Relaxed surfaces of HfZrGe4 (Amm2)

Miller indices refer to the conventional cell with roughly a = 3.7 Å, b = 3.8 Å, c = 15.0 Å. A slab's termination, or an adsorbate's site, needn't be the most stable one. Unless it was free, the lattice is the bulk crystal's, which may come from another functional.

A (100) slab with Ge8Hf beyond the crystal's formula (16 Ge, 3 Hf and 2 Zr atoms), relaxed in PBEsol:
21
Lattice="3.7873 0 0 1.8937 7.4195 0 0 0 26.2605" pbc="T T F"
Ge 1.894 0.277 7.21
Ge 1.894 5.811 7.201
Ge 3.787 3.363 7.77
Ge 1.894 2.169 9.134
Ge 3.787 5.416 9.309
Hf 3.787 0.03 9.531
Zr 3.787 3.061 11.195
Ge 1.894 5.21 11.216
Ge 1.894 0.69 11.332
Ge 1.894 2.525 13.13
Ge 3.787 5.226 13.13
Hf 1.894 7.377 13.13
Ge 1.894 0.69 14.929
Ge 1.894 5.21 15.044
Zr 3.787 3.061 15.065
Hf 3.787 0.03 16.73
Ge 3.787 5.416 16.952
Ge 1.894 2.169 17.127
Ge 3.787 3.363 18.491
Ge 1.894 0.277 19.051
Ge 1.894 5.811 19.059

A (100) slab with Ge10Hf2 beyond the crystal's formula (26 Ge, 6 Hf and 4 Zr atoms), relaxed in PBEsol:
36
Lattice="7.5747 0 0 1.8937 7.4195 0 0 0 26.2605" pbc="T T F"
Ge 1.892 5.786 7.228
Ge 3.863 7.35 7.58
Ge 7.506 7.355 7.58
Ge 1.868 2.256 9.204
Ge 5.712 2.253 9.218
Ge 3.778 5.347 9.267
Ge 7.588 5.35 9.262
Hf 3.791 0.097 9.559
Hf 7.577 0.186 9.648
Zr 3.794 3.164 11.127
Zr 7.58 3.186 11.185
Ge 5.683 5.339 11.22
Ge 1.897 5.362 11.161
Ge 1.915 0.863 11.349
Ge 5.665 0.856 11.351
Hf 3.784 0.073 13.13
Hf 7.582 0.072 13.13
Ge 1.911 2.695 13.13
Ge 5.675 2.691 13.13
Ge 3.78 5.344 13.13
Ge 7.584 5.353 13.13
Ge 1.915 0.863 14.912
Ge 5.665 0.856 14.91
Ge 5.683 5.339 15.041
Zr 3.794 3.164 15.133
Zr 7.58 3.186 15.075
Ge 1.897 5.362 15.099
Hf 7.577 0.186 16.612
Hf 3.791 0.097 16.702
Ge 5.712 2.253 17.042
Ge 3.778 5.347 16.993
Ge 7.588 5.35 16.998
Ge 1.868 2.256 17.057
Ge 3.863 7.35 18.681
Ge 7.506 7.355 18.681
Ge 1.892 5.786 19.032

A (100) slab with Ge6Hf beyond the crystal's formula (14 Ge, 3 Hf and 2 Zr atoms), relaxed in PBEsol:
19
Lattice="3.7873 0 0 1.8937 7.4195 0 0 0 26.2605" pbc="T T F"
Ge 1.894 5.713 7.216
Ge 1.894 0.116 7.535
Ge 1.894 2.263 9.197
Ge 3.787 5.295 9.175
Hf 3.787 0.08 9.611
Zr 3.787 3.106 11.177
Ge 1.894 5.286 11.207
Ge 1.894 0.805 11.339
Hf 3.787 0.025 13.13
Ge 1.894 2.633 13.13
Ge 3.787 5.297 13.13
Ge 1.894 0.805 14.922
Zr 3.787 3.106 15.083
Ge 1.894 5.286 15.054
Hf 3.787 0.08 16.649
Ge 1.894 2.263 17.064
Ge 3.787 5.295 17.085
Ge 1.894 0.116 18.725
Ge 1.894 5.713 19.045

A (100) slab with Ge6Hf2 beyond the crystal's formula (30 Ge, 8 Hf and 6 Zr atoms), relaxed in PBEsol:
44
Lattice="7.5747 0 0 1.8937 7.4195 0 0 0 30.014" pbc="T T F"
Ge 7.577 7.415 7.637
Ge 5.679 2.173 9.235
Ge 1.896 2.208 9.263
Ge 7.575 5.37 9.283
Ge 3.788 5.365 9.355
Hf 0.101 0.126 9.517
Hf 3.685 0.123 9.51
Zr 7.579 3.16 11.147
Ge 1.897 5.337 11.146
Ge 5.68 5.334 11.138
Zr 3.787 3.141 11.152
Ge 5.681 0.689 11.299
Ge 1.894 0.772 11.357
Ge 5.684 2.517 13.086
Ge 1.894 2.58 13.113
Ge 3.793 5.329 13.103
Ge 7.574 5.336 13.106
Hf 3.79 0.07 13.173
Hf 7.574 0.069 13.172
Ge 5.683 0.738 15.007
Ge 1.894 0.761 15.007
Zr 3.799 3.167 15.007
Zr 7.568 3.174 15.007
Ge 1.902 5.331 15.007
Ge 5.676 5.328 15.007
Hf 3.79 0.07 16.841
Hf 7.574 0.069 16.842
Ge 5.684 2.517 16.928
Ge 1.894 2.58 16.901
Ge 3.793 5.329 16.911
Ge 7.574 5.336 16.908
Ge 5.681 0.689 18.715
Ge 1.894 0.772 18.657
Zr 3.787 3.141 18.862
Zr 7.579 3.16 18.866
Ge 1.897 5.337 18.868
Ge 5.68 5.334 18.876
Hf 0.101 0.126 20.497
Hf 3.685 0.123 20.504
Ge 3.788 5.365 20.658
Ge 7.575 5.37 20.731
Ge 1.896 2.208 20.751
Ge 5.679 2.173 20.779
Ge 7.577 7.415 22.377

A (100) slab with Ge8Hf2 beyond the crystal's formula (24 Ge, 6 Hf and 4 Zr atoms), relaxed in PBEsol:
34
Lattice="3.7873 0 0 0 14.839 0 0 0 26.2605" pbc="T T F"
Ge 1.894 5.615 7.252
Ge 0 7.425 7.594
Ge 1.894 2.151 9.233
Ge 0 5.266 9.243
Ge 0 9.699 9.194
Ge 1.894 12.831 9.32
Hf 0 0.118 9.511
Hf 1.894 7.493 9.633
Ge 0 12.736 11.146
Zr 0 3.099 11.175
Ge 1.894 5.285 11.237
Zr 1.894 10.575 11.168
Ge 1.894 0.721 11.316
Ge 0 8.268 11.338
Hf 0 0.017 13.13
Ge 1.894 2.557 13.13
Ge 0 5.309 13.13
Hf 1.894 7.477 13.13
Ge 0 10.085 13.13
Ge 1.894 12.734 13.13
Ge 1.894 0.721 14.944
Ge 0 8.268 14.923
Ge 1.894 5.285 15.024
Zr 0 3.099 15.085
Zr 1.894 10.575 15.093
Ge 0 12.736 15.114
Hf 1.894 7.493 16.628
Hf 0 0.118 16.749
Ge 1.894 12.831 16.94
Ge 1.894 2.151 17.028
Ge 0 5.266 17.017
Ge 0 9.699 17.066
Ge 0 7.425 18.667
Ge 1.894 5.615 19.009

A (100) slab with Ge6Zr3 beyond the crystal's formula (14 Ge, 2 Hf and 5 Zr atoms), relaxed in PBEsol:
21
Lattice="3.7873 0 0 1.8937 7.4195 0 0 0 26.2605" pbc="T T F"
Ge 1.893 2.185 7.39
Ge 3.787 5.353 7.47
Zr 3.788 0.105 7.615
Zr 3.787 3.121 9.307
Ge 1.893 5.29 9.261
Ge 1.894 0.695 9.427
Ge 1.893 2.496 11.232
Ge 3.788 5.302 11.227
Hf 3.788 0.036 11.276
Ge 1.894 0.709 13.13
Zr 3.787 3.137 13.13
Ge 1.893 5.302 13.13
Hf 3.788 0.036 14.984
Ge 1.893 2.496 15.029
Ge 3.788 5.302 15.033
Ge 1.894 0.695 16.834
Zr 3.787 3.121 16.953
Ge 1.893 5.29 16.999
Zr 3.788 0.105 18.646
Ge 3.787 5.353 18.791
Ge 1.893 2.185 18.871

A (100) slab with Ge2Zr beyond the crystal's formula (14 Ge, 3 Hf and 4 Zr atoms), relaxed in PBEsol:
21
Lattice="3.7873 0 0 1.8937 7.4195 0 0 0 26.2605" pbc="T T F"
Ge 1.894 0.949 7.395
Ge 1.894 5.232 7.474
Zr 3.787 3.046 7.623
Hf 3.788 0.028 9.298
Ge 3.788 5.288 9.265
Ge 1.894 2.442 9.426
Ge 1.894 0.622 11.225
Ge 1.893 5.284 11.228
Zr 3.787 3.112 11.279
Hf 3.787 0.014 13.13
Ge 1.894 2.396 13.13
Ge 3.787 5.284 13.13
Ge 1.894 0.622 15.035
Zr 3.787 3.112 14.981
Ge 1.893 5.284 15.033
Ge 1.894 2.442 16.835
Hf 3.788 0.028 16.963
Ge 3.788 5.288 16.996
Zr 3.787 3.046 18.637
Ge 1.894 5.232 18.787
Ge 1.894 0.949 18.866

A (100) slab with Ge8Zr4 beyond the crystal's formula (24 Ge, 4 Hf and 8 Zr atoms), relaxed in PBEsol:
36
Lattice="3.7873 0 0 0 14.839 0 0 0 26.2605" pbc="T T F"
Ge 1.894 2.097 7.424
Ge 1.894 12.7 7.531
Zr 0 0.053 7.651
Ge 0 8.375 9.228
Zr 0 3.083 9.339
Ge 1.894 5.342 9.344
Ge 0 12.655 9.306
Zr 1.894 10.525 9.448
Ge 1.894 0.676 9.475
Ge 0 5.32 11.148
Ge 1.894 2.57 11.228
Hf 1.894 7.486 11.168
Hf 0 0.026 11.306
Ge 0 9.787 11.287
Ge 1.894 12.704 11.252
Ge 1.894 0.771 13.13
Zr 0 3.155 13.13
Ge 1.894 5.312 13.13
Ge 0 8.003 13.13
Zr 1.894 10.539 13.13
Ge 0 12.707 13.13
Hf 0 0.026 14.955
Ge 1.894 2.57 15.032
Ge 0 9.787 14.973
Ge 1.894 12.704 15.008
Ge 0 5.32 15.113
Hf 1.894 7.486 15.093
Ge 1.894 0.676 16.785
Zr 1.894 10.525 16.812
Zr 0 3.083 16.922
Ge 1.894 5.342 16.917
Ge 0 8.375 17.032
Ge 0 12.655 16.955
Zr 0 0.053 18.609
Ge 1.894 12.7 18.73
Ge 1.894 2.097 18.837

A (100) slab with Ge4Zr2 beyond the crystal's formula (28 Ge, 6 Hf and 8 Zr atoms), relaxed in PBEsol:
42
Lattice="7.5747 0 0 1.8937 7.4195 0 0 0 26.2605" pbc="T T F"
Ge 1.909 2.164 7.385
Ge 5.665 2.166 7.383
Ge 3.803 5.363 7.468
Ge 7.559 5.367 7.466
Zr 7.575 0.102 7.614
Hf 3.788 0.104 7.655
Zr 3.788 3.122 9.308
Zr 7.574 3.12 9.29
Ge 1.894 5.29 9.255
Ge 5.68 5.292 9.273
Ge 1.89 0.693 9.435
Ge 5.684 0.695 9.435
Ge 1.889 2.5 11.23
Ge 5.684 2.501 11.231
Ge 3.784 5.302 11.227
Ge 7.581 5.302 11.225
Hf 3.788 0.034 11.278
Hf 7.575 0.036 11.281
Ge 1.894 0.714 13.13
Ge 5.681 0.711 13.13
Zr 3.787 3.138 13.13
Zr 7.575 3.141 13.13
Ge 1.894 5.304 13.13
Ge 5.68 5.304 13.13
Hf 3.788 0.034 14.982
Hf 7.575 0.036 14.98
Ge 1.889 2.5 15.031
Ge 5.684 2.501 15.029
Ge 3.784 5.302 15.033
Ge 7.581 5.302 15.036
Ge 1.89 0.693 16.825
Ge 5.684 0.695 16.826
Zr 3.788 3.122 16.953
Zr 7.574 3.12 16.97
Ge 1.894 5.29 17.005
Ge 5.68 5.292 16.987
Hf 3.788 0.104 18.605
Zr 7.575 0.102 18.646
Ge 3.803 5.363 18.792
Ge 7.559 5.367 18.794
Ge 1.909 2.164 18.876
Ge 5.665 2.166 18.878

A (100) slab (24 Ge, 6 Hf and 6 Zr atoms), relaxed in PBEsol:
36
Lattice="3.7873 0 0 0 14.839 0 0 0 26.2605" pbc="T T F"
Ge 1.894 1.034 7.432
Ge 1.894 5.317 7.535
Zr 0 3.099 7.661
Ge 0 9.534 9.204
Hf 0 0.098 9.349
Ge 0 5.329 9.318
Ge 1.894 12.7 9.315
Ge 1.894 2.462 9.476
Hf 1.894 7.439 9.467
Zr 1.894 10.502 11.147
Ge 0 12.687 11.128
Ge 1.894 0.549 11.233
Zr 0 3.118 11.313
Ge 1.894 5.289 11.264
Ge 0 8.184 11.303
Ge 1.894 2.335 13.13
Ge 0 5.293 13.13
Hf 1.894 7.449 13.13
Ge 0 9.985 13.13
Ge 1.894 12.693 13.13
Hf 0 14.826 13.13
Zr 0 3.118 14.947
Ge 1.894 0.549 15.028
Ge 1.894 5.289 14.997
Ge 0 8.184 14.957
Zr 1.894 10.502 15.114
Ge 0 12.687 15.133
Ge 1.894 2.462 16.784
Hf 1.894 7.439 16.793
Hf 0 0.098 16.911
Ge 0 5.329 16.943
Ge 1.894 12.7 16.946
Ge 0 9.534 17.057
Zr 0 3.099 18.6
Ge 1.894 5.317 18.726
Ge 1.894 1.034 18.828

A (100) slab (24 Ge, 6 Hf and 6 Zr atoms), relaxed in PBEsol:
36
Lattice="3.7873 0 0 0 14.839 0 0 0 26.2605" pbc="T T F"
Ge 1.894 2.061 7.413
Ge 1.894 12.72 7.52
Hf 0 0.051 7.689
Ge 0 8.384 9.221
Zr 0 3.071 9.332
Ge 1.894 5.337 9.341
Ge 0 12.662 9.31
Zr 1.894 10.535 9.441
Ge 1.894 0.671 9.492
Ge 0 5.32 11.144
Ge 1.894 2.579 11.228
Hf 1.894 7.488 11.161
Hf 0 0.025 11.316
Ge 0 9.789 11.283
Ge 1.894 12.703 11.256
Ge 1.894 0.78 13.13
Zr 0 3.16 13.13
Ge 1.894 5.318 13.13
Ge 0 8.005 13.13
Zr 1.894 10.534 13.13
Ge 0 12.701 13.13
Hf 0 0.025 14.944
Ge 1.894 2.579 15.033
Ge 0 9.789 14.977
Ge 1.894 12.703 15.004
Ge 0 5.32 15.117
Hf 1.894 7.488 15.099
Ge 1.894 0.671 16.768
Zr 1.894 10.535 16.819
Zr 0 3.071 16.929
Ge 1.894 5.337 16.919
Ge 0 8.384 17.039
Ge 0 12.662 16.95
Hf 0 0.051 18.572
Ge 1.894 12.72 18.74
Ge 1.894 2.061 18.847

A (100) slab with Ge4Hf2 beyond the crystal's formula (28 Ge, 8 Hf and 6 Zr atoms), relaxed in PBEsol:
42
Lattice="7.5747 0 0 1.8937 7.4195 0 0 0 26.2605" pbc="T T F"
Ge 1.878 0.966 7.392
Ge 5.697 0.965 7.387
Ge 1.877 5.221 7.469
Ge 5.699 5.22 7.465
Zr 3.787 3.046 7.618
Hf 7.574 3.042 7.661
Hf 3.79 0.028 9.279
Hf 7.572 0.025 9.296
Ge 3.789 5.289 9.253
Ge 7.575 5.284 9.273
Ge 1.899 2.448 9.433
Ge 5.676 2.444 9.433
Ge 1.897 0.618 11.221
Ge 5.679 0.617 11.224
Ge 1.896 5.284 11.229
Ge 5.676 5.286 11.226
Zr 3.787 3.114 11.284
Zr 7.574 3.112 11.282
Hf 3.786 0.014 13.13
Hf 7.575 0.013 13.13
Ge 1.895 2.39 13.13
Ge 5.679 2.393 13.13
Ge 3.788 5.286 13.13
Ge 7.574 5.285 13.13
Ge 1.897 0.618 15.04
Ge 5.679 0.617 15.036
Zr 3.787 3.114 14.977
Zr 7.574 3.112 14.978
Ge 1.896 5.284 15.031
Ge 5.676 5.286 15.034
Ge 1.899 2.448 16.827
Ge 5.676 2.444 16.828
Hf 3.79 0.028 16.981
Hf 7.572 0.025 16.965
Ge 3.789 5.289 17.008
Ge 7.575 5.284 16.987
Zr 3.787 3.046 18.642
Hf 7.574 3.042 18.6
Ge 1.877 5.221 18.792
Ge 5.699 5.22 18.795
Ge 1.878 0.966 18.869
Ge 5.697 0.965 18.874

A (100) slab with Ge2Hf beyond the crystal's formula (14 Ge, 4 Hf and 3 Zr atoms), relaxed in PBEsol:
21
Lattice="3.7873 0 0 1.8937 7.4195 0 0 0 26.2605" pbc="T T F"
Ge 1.893 2.149 7.376
Ge 3.787 5.374 7.458
Hf 3.788 0.105 7.648
Zr 3.787 3.122 9.29
Ge 1.893 5.292 9.261
Ge 1.894 0.689 9.44
Ge 1.893 2.505 11.227
Ge 3.788 5.303 11.227
Hf 3.788 0.037 11.283
Ge 1.894 0.72 13.13
Zr 3.787 3.14 13.13
Ge 1.894 5.303 13.13
Hf 3.788 0.037 14.977
Ge 1.893 2.505 15.033
Ge 3.788 5.303 15.034
Ge 1.894 0.689 16.82
Zr 3.787 3.122 16.971
Ge 1.893 5.292 17
Hf 3.788 0.105 18.613
Ge 3.787 5.374 18.802
Ge 1.893 2.149 18.884

A (100) slab with Ge6Zr beyond the crystal's formula (14 Ge, 2 Hf and 3 Zr atoms), relaxed in PBEsol:
19
Lattice="3.7873 0 0 1.8937 7.4195 0 0 0 26.2605" pbc="T T F"
Ge 3.789 5.292 7.304
Ge 1.894 3.485 7.411
Ge 1.894 0.682 9.194
Ge 1.893 5.263 9.317
Zr 3.787 2.959 9.466
Ge 3.787 5.131 11.232
Hf 1.893 7.338 11.196
Ge 1.893 2.19 11.272
Ge 1.894 0.414 13.13
Zr 3.787 2.963 13.13
Ge 1.893 5.134 13.13
Ge 1.893 2.19 14.989
Ge 3.787 5.131 15.028
Hf 1.893 7.338 15.064
Zr 3.787 2.959 16.795
Ge 1.893 5.263 16.944
Ge 1.894 0.682 17.067
Ge 1.894 3.485 18.849
Ge 3.789 5.292 18.957

A (100) slab with Ge6Hf3 beyond the crystal's formula (14 Ge, 5 Hf and 2 Zr atoms), relaxed in PBEsol:
21
Lattice="3.7873 0 0 1.8937 7.4195 0 0 0 26.2605" pbc="T T F"
Ge 1.894 0.983 7.383
Ge 1.894 5.208 7.46
Hf 3.787 3.043 7.656
Hf 3.788 0.025 9.277
Ge 3.788 5.284 9.263
Ge 1.894 2.449 9.44
Ge 1.894 0.614 11.22
Ge 1.893 5.286 11.227
Zr 3.787 3.113 11.287
Hf 3.787 0.012 13.13
Ge 1.894 2.387 13.13
Ge 3.787 5.286 13.13
Ge 1.894 0.614 15.041
Zr 3.787 3.113 14.974
Ge 1.893 5.286 15.033
Ge 1.894 2.449 16.82
Hf 3.788 0.025 16.983
Ge 3.788 5.284 16.997
Hf 3.787 3.043 18.605
Ge 1.894 5.208 18.8
Ge 1.894 0.983 18.878
